Relaxed surfaces of CGa2Mn6 (Fm-3m)

Miller indices refer to the conventional cell with roughly a = 7.8 Å. A slab's termination, or an adsorbate's site, needn't be the most stable one. Unless it was free, the lattice is the bulk crystal's, which may come from another functional.

A (111) slab (6 C, 12 Ga and 36 Mn atoms), relaxed in r2SCAN:
54
Lattice="5.5689 0 0 0 9.3953 0 0 0 25.5658" pbc="T T F"
Mn 0 1.122 7.129
Ga 2.784 1.275 7.077
Mn 1.437 3.594 7.14
Mn 4.132 3.594 7.14
Mn 2.784 5.82 7.129
Ga 0 5.973 7.077
Mn 1.348 8.292 7.14
Mn 4.221 8.292 7.14
C 0 2.778 8.225
C 2.784 7.476 8.225
Mn 1.388 1.955 9.439
Mn 4.181 1.955 9.439
Ga 2.784 4.296 9.429
Mn 0 4.374 9.446
Mn 1.397 6.652 9.439
Mn 4.172 6.652 9.439
Ga 0 8.993 9.429
Mn 2.784 9.072 9.446
Mn 2.784 2.622 11.604
Ga 0 2.666 11.65
Mn 0 7.32 11.604
Ga 2.784 7.363 11.65
Mn 1.407 0.332 11.664
Mn 4.162 0.332 11.664
Mn 1.378 5.029 11.664
Mn 4.191 5.029 11.664
C 2.784 4.19 12.783
C 0 8.888 12.783
Ga 2.784 1.018 13.916
Mn 1.378 3.351 13.901
Mn 4.191 3.351 13.901
Ga 0 5.715 13.916
Mn 1.407 8.049 13.901
Mn 4.162 8.049 13.901
Mn 0 1.061 13.962
Mn 2.784 5.758 13.962
Mn 1.397 1.729 16.127
Mn 4.172 1.729 16.127
Mn 0 4.006 16.12
Ga 2.784 4.085 16.136
Mn 1.388 6.426 16.127
Mn 4.181 6.426 16.127
Mn 2.784 8.704 16.12
Ga 0 8.783 16.136
C 2.784 0.905 17.341
C 0 5.603 17.341
Mn 1.348 0.089 18.425
Mn 4.221 0.089 18.425
Mn 2.784 2.561 18.437
Mn 1.437 4.787 18.425
Mn 4.132 4.787 18.425
Mn 0 7.259 18.437
Ga 0 2.408 18.489
Ga 2.784 7.106 18.489

A (100) slab (4 C, 8 Ga and 24 Mn atoms, net moment 1.7 μB), relaxed in r2SCAN with the first 18 atoms held:
36
Lattice="5.5689 0 0 0 5.5689 0 0 0 27.5837" pbc="T T F"
Mn 2.784 2.784 10.923
Mn 0 0 11.046
Ga 2.784 0 10.985
Ga 0 2.784 10.985
Mn 1.379 1.379 12.877
Mn 4.19 1.379 12.877
C 2.784 2.784 12.877
Mn 1.379 4.19 12.877
Mn 4.19 4.19 12.877
Mn 0 0 14.707
Ga 2.784 0 14.768
Ga 0 2.784 14.768
Mn 2.784 2.784 14.83
C 0 0 16.66
Mn 1.405 1.405 16.66
Mn 4.164 1.405 16.66
Mn 1.405 4.164 16.66
Mn 4.164 4.164 16.66
Mn 0 0 7.055
Ga 2.784 0 7.225
Ga 0 2.784 7.225
Mn 2.784 2.784 7.209
C 0 0 9.073
Mn 1.402 1.402 9.093
Mn 4.166 1.402 9.093
Mn 1.402 4.166 9.093
Mn 4.166 4.166 9.093
Mn 2.784 2.784 18.405
Mn 0 0 18.624
Ga 2.784 0 18.554
Ga 0 2.784 18.554
Mn 1.416 1.416 20.352
Mn 4.153 1.416 20.352
Mn 1.416 4.153 20.352
Mn 4.153 4.153 20.352
C 2.784 2.784 20.603

A (211) slab (8 C, 16 Ga and 48 Mn atoms), relaxed in r2SCAN:
72
Lattice="5.5689 0 0 0 13.4651 0 0 0 26.8129" pbc="T T F"
Mn 1.401 10.087 7.181
Mn 4.168 10.087 7.181
C 0 8.875 7.803
Mn 2.784 12.174 7.854
Ga 0 12.345 7.859
Mn 2.784 5.542 8.046
Ga 0 5.637 8.04
Mn 1.353 1.028 8.739
Mn 4.216 1.028 8.739
Mn 1.343 7.772 8.692
Mn 4.226 7.772 8.692
Mn 0 3.228 9.317
Ga 2.784 3.202 9.463
Ga 2.784 9.908 9.473
C 2.784 13.324 9.452
Mn 0 10.009 9.6
Mn 1.388 5.439 10.299
Mn 4.18 5.439 10.299
Mn 1.397 12.13 10.301
Mn 4.172 12.13 10.301
Mn 2.784 7.595 10.946
Ga 0 7.634 11.027
Ga 0 0.879 11.073
Mn 2.784 0.921 11.146
C 0 4.25 11.052
Mn 1.398 3.083 11.829
Mn 4.171 3.083 11.829
Mn 1.385 9.856 11.843
Mn 4.184 9.856 11.843
Ga 2.784 5.305 12.63
C 2.784 8.674 12.602
Mn 0 12.037 12.572
Ga 2.784 12.05 12.63
Mn 0 5.344 12.704
Mn 1.404 0.818 13.429
Mn 4.165 0.818 13.429
Mn 1.38 7.511 13.384
Mn 4.188 7.511 13.384
Mn 2.784 2.984 14.109
Ga 0 3.023 14.183
Ga 0 9.743 14.183
Mn 2.784 9.756 14.242
C 0 13.119 14.211
Mn 1.386 5.245 14.984
Mn 4.183 5.245 14.984
Mn 1.399 11.937 14.971
Mn 4.169 11.937 14.971
Mn 0 7.407 15.668
Ga 2.784 7.449 15.741
Ga 2.784 0.694 15.786
C 2.784 4.079 15.761
Mn 0 0.733 15.867
Mn 1.396 2.889 16.514
Mn 4.173 2.889 16.514
Mn 1.388 9.663 16.513
Mn 4.181 9.663 16.513
Mn 2.784 11.784 17.214
Ga 0 11.885 17.34
Ga 0 5.126 17.351
C 0 8.469 17.361
Mn 2.784 5.1 17.496
Mn 1.441 0.557 18.121
Mn 4.127 0.557 18.121
Mn 1.432 7.3 18.075
Mn 4.137 7.3 18.075
Ga 2.784 2.692 18.773
Mn 0 2.786 18.767
Ga 2.784 9.449 18.954
Mn 0 9.619 18.96
C 2.784 12.919 19.01
Mn 1.384 11.706 19.633
Mn 4.185 11.706 19.633

A (211) slab (8 C, 16 Ga and 48 Mn atoms, net moment 2.1 μB), relaxed in r2SCAN with the first 27 atoms held:
72
Lattice="5.5689 0 0 0 13.4651 0 0 0 27.6388" pbc="T T F"
Mn 1.405 3.09 11.849
Mn 4.164 3.09 11.849
Mn 1.379 9.844 11.834
Mn 4.19 9.844 11.834
Ga 2.784 5.316 12.624
C 2.784 8.682 12.624
Mn 0 12.014 12.573
Ga 2.784 12.048 12.624
Mn 0 5.35 12.675
Mn 1.405 0.809 13.399
Mn 4.164 0.809 13.399
Mn 1.379 7.519 13.414
Mn 4.19 7.519 13.414
Mn 2.784 2.978 14.138
Ga 0 3.012 14.189
Ga 0 9.745 14.189
Mn 2.784 9.779 14.24
C 0 13.111 14.189
Mn 1.379 5.238 14.964
Mn 4.19 5.238 14.964
Mn 1.405 11.949 14.979
Mn 4.164 11.949 14.979
Mn 0 7.407 15.703
Mn 0 0.744 15.804
Ga 2.784 0.709 15.754
C 2.784 4.075 15.754
Ga 2.784 7.442 15.754
Mn 1.407 10.033 7.177
Mn 4.162 10.033 7.177
C 0 8.794 7.781
Mn 2.784 12.132 7.859
Ga 0 12.303 7.858
Mn 1.352 0.997 8.707
Mn 4.217 0.997 8.707
Mn 1.365 7.768 8.763
Mn 4.203 7.768 8.763
Mn 0 3.146 9.342
Ga 2.784 3.248 9.419
C 2.784 13.311 9.441
Ga 2.784 9.927 9.495
Mn 0 10.023 9.591
Mn 1.413 5.405 10.282
Mn 4.156 5.405 10.282
Mn 1.396 12.139 10.314
Mn 4.172 12.139 10.314
C 0 4.25 11.006
Ga 0 7.606 11.042
Mn 2.784 7.579 10.995
Ga 0 0.876 11.066
Mn 2.784 0.937 11.12
Mn 1.375 2.913 16.518
Mn 4.194 2.913 16.518
Mn 1.389 9.653 16.512
Mn 4.18 9.653 16.512
Mn 2.784 11.781 17.284
Ga 0 11.861 17.314
Ga 0 5.11 17.412
C 0 8.48 17.397
Mn 2.784 5.127 17.475
Mn 1.389 0.589 18.015
Mn 4.18 0.589 18.015
Mn 1.432 7.314 18.106
Mn 4.137 7.314 18.106
Ga 2.784 2.831 18.805
Mn 0 2.768 18.862
Ga 2.784 9.488 18.95
C 2.784 12.93 18.948
Mn 0 9.685 18.968
Mn 1.354 11.804 19.74
Mn 4.215 11.804 19.74
Ga 0 0.512 20.395
Mn 2.784 0.819 20.42

A (221) slab (10 C, 20 Ga and 60 Mn atoms), relaxed in r2SCAN:
90
Lattice="5.5689 0 0 0 16.126 0 0 0 28.6768" pbc="T T F"
Mn 1.479 14.689 7.287
Mn 4.089 14.689 7.287
Mn 0 12.341 7.83
Ga 2.784 12.451 7.765
Mn 1.346 10.173 8.442
Mn 4.223 10.173 8.442
C 0 14.272 8.479
Ga 0 7.917 9.016
Mn 2.784 7.778 9.112
Ga 2.784 16.087 9.064
Mn 0 0.037 9.194
Mn 1.44 5.611 9.701
Mn 4.128 5.611 9.701
C 2.784 9.672 9.703
Mn 1.39 13.739 9.862
Mn 4.179 13.739 9.862
Ga 2.784 3.376 10.273
Mn 0 3.22 10.36
Mn 2.784 11.552 10.435
Ga 0 11.471 10.458
C 0 5.107 10.956
Mn 1.397 1.154 11.066
Mn 4.172 1.154 11.066
Mn 1.397 9.218 11.096
Mn 4.172 9.218 11.096
Ga 2.784 6.924 11.714
Mn 0 7.002 11.691
Mn 2.784 14.962 11.704
Ga 0 15.033 11.782
C 2.784 0.679 12.384
Mn 1.388 4.684 12.361
Mn 4.181 4.684 12.361
Mn 1.404 12.781 12.404
Mn 4.164 12.781 12.404
Ga 0 2.431 13.034
Mn 2.784 2.529 13.042
Mn 0 10.448 13.011
Ga 2.784 10.506 13.028
Mn 1.392 0.185 13.721
Mn 4.177 0.185 13.721
Mn 1.374 8.253 13.666
Mn 4.195 8.253 13.666
C 0 12.285 13.711
Mn 2.784 5.929 14.266
Ga 0 5.973 14.295
Mn 0 14.118 14.411
Ga 2.784 14.074 14.382
Mn 1.393 3.737 14.957
Mn 4.176 3.737 14.957
C 2.784 7.762 14.965
Mn 1.41 11.794 15.01
Mn 4.158 11.794 15.01
Mn 0 1.394 15.636
Ga 2.784 1.491 15.645
Ga 0 9.54 15.648
Mn 2.784 9.598 15.665
C 0 3.244 16.294
Mn 1.38 7.266 16.273
Mn 4.189 7.266 16.273
Mn 1.396 15.363 16.317
Mn 4.173 15.363 16.317
Ga 2.784 5.015 16.896
Mn 0 5.087 16.974
Mn 2.784 13.046 16.985
Ga 0 13.123 16.962
Mn 1.387 2.768 17.613
Mn 4.182 2.768 17.613
Mn 1.387 10.83 17.58
Mn 4.181 10.83 17.58
C 2.784 14.94 17.721
Mn 0 8.496 18.241
Ga 2.784 8.577 18.218
Mn 2.784 0.701 18.317
Ga 0 0.545 18.404
Mn 1.395 6.309 18.816
Mn 4.174 6.309 18.816
C 0 10.375 18.972
Mn 1.344 14.436 18.975
Mn 4.225 14.436 18.975
Mn 2.784 3.885 19.486
Ga 0 3.962 19.615
Mn 0 12.27 19.565
Ga 2.784 12.131 19.661
C 2.784 5.776 20.2
Mn 1.439 9.875 20.233
Mn 4.13 9.875 20.233
Mn 2.784 7.708 20.848
Ga 0 7.598 20.912
Mn 1.305 5.361 21.392
Mn 4.264 5.361 21.392

A (210) slab (8 C, 16 Ga and 48 Mn atoms, net moment 1.7 μB), relaxed in r2SCAN with the first 28 atoms held:
72
Lattice="7.8756 0 0 3.9378 8.5303 0 0 0 28.236" pbc="T T F"
Mn 7.876 3.271 11.518
Mn 3.938 0.638 12.347
Mn 7.876 0.621 12.38
C 3.938 4.895 12.363
Mn 5.925 4.895 12.363
Mn 9.826 4.895 12.363
Ga 1.969 2.308 13.237
Ga 5.907 2.308 13.237
Mn 7.876 6.518 13.208
Mn 3.938 6.627 13.265
Mn 3.938 3.977 14.126
Mn 7.876 3.994 14.093
Mn 5.888 8.251 14.11
C 7.876 8.251 14.11
Mn 9.863 8.251 14.11
Mn 7.876 1.344 14.955
Mn 3.938 1.453 15.011
Ga 5.907 5.664 14.983
Ga 9.844 5.664 14.983
Mn 3.938 7.351 15.84
Mn 1.987 3.077 15.856
Mn 5.888 3.077 15.856
C 7.876 3.077 15.856
Mn 7.876 7.333 15.873
Ga 1.969 0.49 16.73
Ga 5.907 0.49 16.73
Mn 3.938 4.7 16.701
Mn 7.876 4.81 16.758
Mn 3.938 7.947 7.315
Mn 7.876 4.867 7.979
Ga 2.059 0.777 8.091
Ga 5.817 0.777 8.091
Mn 3.938 5.247 8.056
C 7.876 6.737 8.699
Mn 7.876 2.333 8.78
Mn 3.938 2.418 8.846
Mn 5.943 6.75 8.875
Mn 9.808 6.75 8.875
Ga 1.991 4.073 9.603
Ga 5.885 4.073 9.603
Mn 3.938 8.301 9.787
Mn 7.876 8.413 9.77
C 7.876 1.534 10.609
Mn 3.938 5.791 10.605
Mn 7.876 5.778 10.623
Mn 1.985 1.535 10.664
Mn 5.89 1.535 10.664
Mn 3.938 3.14 11.453
Ga 5.923 7.477 11.473
Ga 9.828 7.477 11.473
Mn 3.938 2.174 17.599
Mn 7.876 2.164 17.624
C 3.938 6.432 17.603
Mn 5.934 6.429 17.56
Mn 9.817 6.429 17.56
Mn 3.938 8.19 18.445
Ga 1.96 3.858 18.48
Ga 5.916 3.858 18.48
Mn 7.876 8.114 18.484
Mn 1.996 1.242 19.384
Mn 5.879 1.242 19.384
Mn 3.938 5.612 19.402
Mn 7.876 5.56 19.36
C 3.938 1.257 19.524
Ga 5.991 7.237 20.128
Ga 9.76 7.237 20.128
Mn 7.876 2.79 20.178
Mn 3.938 3.111 20.244
Mn 7.876 0.085 20.922
Mn 5.978 4.747 21.034
Mn 9.773 4.747 21.034
C 7.876 4.438 21.133

A (210) slab (8 C, 16 Ga and 48 Mn atoms), relaxed in r2SCAN:
72
Lattice="7.8756 0 0 3.9378 8.5303 0 0 0 28.3092" pbc="T T F"
Mn 3.855 6.702 7.166
Ga 1.982 2.576 7.341
C 7.828 0.037 7.839
Mn 3.818 4.236 7.982
Mn 7.97 4.296 8.041
Mn 5.887 8.504 7.972
Mn 9.795 8.509 8.113
Ga 5.864 5.869 8.797
Mn 3.871 1.555 8.929
Mn 7.887 1.718 8.883
Ga 9.878 5.942 8.939
Mn 7.827 7.533 9.73
C 3.967 3.334 9.751
Mn 5.949 3.368 9.766
Mn 3.962 7.628 9.818
Mn 1.97 3.382 9.911
Ga 1.941 0.757 10.64
Ga 5.909 0.765 10.631
Mn 7.873 4.944 10.627
Mn 3.956 5.08 10.69
Mn 7.852 2.439 11.523
Mn 5.89 6.689 11.536
C 7.873 6.696 11.521
Mn 3.949 2.427 11.559
Mn 9.858 6.704 11.551
Ga 1.975 4.124 12.43
Ga 5.904 4.116 12.408
Mn 3.942 8.326 12.374
Mn 7.866 8.447 12.42
Mn 1.984 1.542 13.291
Mn 5.886 1.517 13.267
C 7.873 1.532 13.279
Mn 3.952 5.816 13.27
Mn 7.864 5.803 13.301
Mn 3.955 3.165 14.12
Mn 7.858 3.268 14.189
Ga 5.909 7.486 14.153
Ga 9.841 7.477 14.156
Mn 3.949 0.63 15.008
Mn 7.861 0.617 15.039
C 3.94 4.902 15.03
Mn 5.927 4.916 15.042
Mn 9.829 4.891 15.018
Ga 1.962 2.309 15.879
Ga 5.909 2.317 15.902
Mn 7.885 6.517 15.889
Mn 3.933 6.637 15.935
Mn 3.961 3.994 16.786
Mn 7.864 4.006 16.751
Mn 5.893 8.26 16.758
C 7.878 8.267 16.789
Mn 9.861 8.274 16.773
Mn 7.857 1.354 17.619
Mn 3.94 1.489 17.682
Ga 5.904 5.668 17.678
Ga 9.873 5.676 17.669
Mn 1.967 3.051 18.398
Mn 5.865 3.065 18.544
Mn 3.914 7.335 18.491
C 7.846 3.099 18.558
Mn 7.924 7.431 18.579
Ga 1.935 0.492 19.37
Mn 3.926 4.715 19.426
Mn 7.942 4.878 19.381
Ga 5.949 0.564 19.512
Mn 5.956 6.455 20.196
Mn 3.843 2.137 20.268
Mn 7.995 2.197 20.328
Mn 9.864 6.46 20.337
C 3.985 6.397 20.47
Ga 1.955 3.857 20.968
Mn 4.02 8.262 21.143

A (221) slab (10 C, 20 Ga and 60 Mn atoms), relaxed in r2SCAN:
90
Lattice="5.5689 0 0 0 16.126 0 0 0 27.3881" pbc="T T F"
Mn 0 14.406 7.114
Ga 2.784 14.334 7.323
C 0 0.075 7.791
Mn 1.348 12.152 7.789
Mn 4.221 12.152 7.789
Mn 1.391 4.041 7.884
Mn 4.178 4.041 7.884
Mn 0 1.846 8.402
Ga 2.784 1.804 8.424
Ga 0 9.862 8.359
Mn 2.784 9.721 8.46
Mn 1.42 7.531 8.998
Mn 4.149 7.531 8.998
C 2.784 11.613 9.066
Mn 1.419 15.725 9.071
Mn 4.15 15.725 9.071
Mn 0 5.205 9.776
Ga 2.784 5.322 9.773
Ga 0 13.445 9.772
Mn 2.784 13.448 9.872
C 0 7.07 10.318
Mn 1.361 3.043 10.462
Mn 4.208 3.043 10.462
Mn 1.389 11.129 10.451
Mn 4.18 11.129 10.451
Mn 0 8.928 11.038
Mn 2.784 0.741 11.06
Ga 0 0.801 11.069
Ga 2.784 8.851 11.063
C 2.784 2.583 11.75
Mn 1.387 6.618 11.721
Mn 4.182 6.618 11.721
Mn 1.41 14.72 11.747
Mn 4.159 14.72 11.747
Mn 0 12.386 12.334
Ga 0 4.37 12.396
Mn 2.784 4.432 12.422
Ga 2.784 12.433 12.395
Mn 1.38 10.177 13.022
Mn 4.189 10.177 13.022
Mn 1.384 2.089 13.073
Mn 4.185 2.089 13.073
C 0 14.211 13.05
Ga 0 7.912 13.649
Mn 2.784 7.846 13.651
Mn 0 16.046 13.737
Ga 2.784 15.982 13.739
Mn 1.4 5.679 14.318
Mn 4.168 5.679 14.318
C 2.784 9.682 14.336
Mn 1.405 13.716 14.364
Mn 4.164 13.716 14.364
Mn 0 3.338 14.968
Ga 2.784 3.399 14.995
Ga 0 11.46 14.991
Mn 2.784 11.507 15.052
C 0 5.186 15.641
Mn 1.375 9.173 15.64
Mn 4.194 9.173 15.64
Mn 1.397 1.15 15.667
Mn 4.172 1.15 15.667
Mn 0 7.029 16.33
Ga 2.784 6.968 16.322
Ga 0 15.042 16.323
Mn 2.784 14.965 16.348
Mn 1.424 4.726 16.929
Mn 4.145 4.726 16.929
Mn 1.395 12.764 16.935
Mn 4.174 12.764 16.935
C 2.784 0.697 17.069
Mn 0 10.445 17.515
Ga 0 2.445 17.616
Mn 2.784 2.562 17.614
Ga 2.784 10.448 17.615
Mn 1.366 8.17 18.32
Mn 4.203 8.17 18.32
C 0 12.28 18.32
Mn 1.365 0.235 18.389
Mn 4.204 0.235 18.389
Mn 0 14.172 18.926
Mn 2.784 5.922 18.99
Ga 0 5.965 18.968
Ga 2.784 14.032 19.027
Mn 1.393 3.727 19.505
Mn 4.176 3.727 19.505
C 2.784 7.693 19.6
Mn 1.436 11.741 19.597
Mn 4.133 11.741 19.597
Ga 0 9.561 20.067
Mn 2.784 9.489 20.275

A (210) slab (8 C, 16 Ga and 48 Mn atoms, net moment 1.9 μB), relaxed in r2SCAN with the first 36 atoms held:
72
Lattice="7.8756 0 0 3.9378 8.5303 0 0 0 29.1705" pbc="T T F"
Mn 7.876 2.456 11.518
Mn 5.888 6.712 11.535
C 7.876 6.712 11.535
Mn 9.863 6.712 11.535
Mn 3.938 2.439 11.551
Ga 1.969 4.125 12.408
Ga 5.907 4.125 12.408
Mn 3.938 8.336 12.38
Mn 7.876 8.445 12.436
Mn 1.987 1.538 13.281
Mn 5.888 1.538 13.281
C 7.876 1.538 13.281
Mn 3.938 5.812 13.265
Mn 7.876 5.795 13.298
Mn 3.938 3.162 14.126
Mn 7.876 3.271 14.183
Ga 5.907 7.482 14.155
Ga 9.844 7.482 14.155
Mn 3.938 0.638 15.011
Mn 7.876 0.621 15.044
C 3.938 4.895 15.028
Mn 5.925 4.895 15.028
Mn 9.826 4.895 15.028
Ga 1.969 2.308 15.901
Ga 5.907 2.308 15.901
Mn 7.876 6.518 15.873
Mn 3.938 6.627 15.93
Mn 3.938 3.977 16.791
Mn 7.876 3.994 16.758
Mn 5.888 8.251 16.774
C 7.876 8.251 16.774
Mn 9.863 8.251 16.774
Mn 7.876 1.344 17.619
Ga 5.907 5.664 17.648
Ga 9.844 5.664 17.648
Mn 3.938 1.453 17.676
Mn 3.938 6.797 7.215
C 7.876 0.132 7.872
Mn 3.938 4.367 8.012
Mn 5.905 8.52 8.144
Mn 9.846 8.52 8.144
Ga 5.914 5.947 8.851
Ga 9.837 5.947 8.851
Mn 3.938 1.487 8.984
Mn 7.876 1.78 8.983
C 3.938 3.316 9.67
Mn 1.943 3.356 9.811
Mn 5.932 3.356 9.811
Mn 7.876 7.544 9.761
Mn 3.938 7.655 9.868
Mn 7.876 4.954 10.557
Ga 1.965 0.763 10.684
Ga 5.911 0.763 10.684
Mn 3.938 5.087 10.684
Mn 1.995 3.042 18.483
Mn 5.881 3.042 18.483
C 7.876 3.077 18.525
Mn 3.938 7.326 18.556
Mn 7.876 7.392 18.573
Mn 3.938 4.685 19.26
Mn 7.876 4.824 19.403
Ga 1.971 0.518 19.457
Ga 5.905 0.518 19.457
Mn 7.876 2.179 20.289
Mn 5.94 6.388 20.28
Mn 9.812 6.388 20.28
Mn 3.938 2.204 20.363
C 3.938 6.381 20.504
Ga 1.836 3.796 21.086
Ga 6.04 3.796 21.086
Mn 3.938 8.294 21.163
Mn 3.938 4.949 21.933
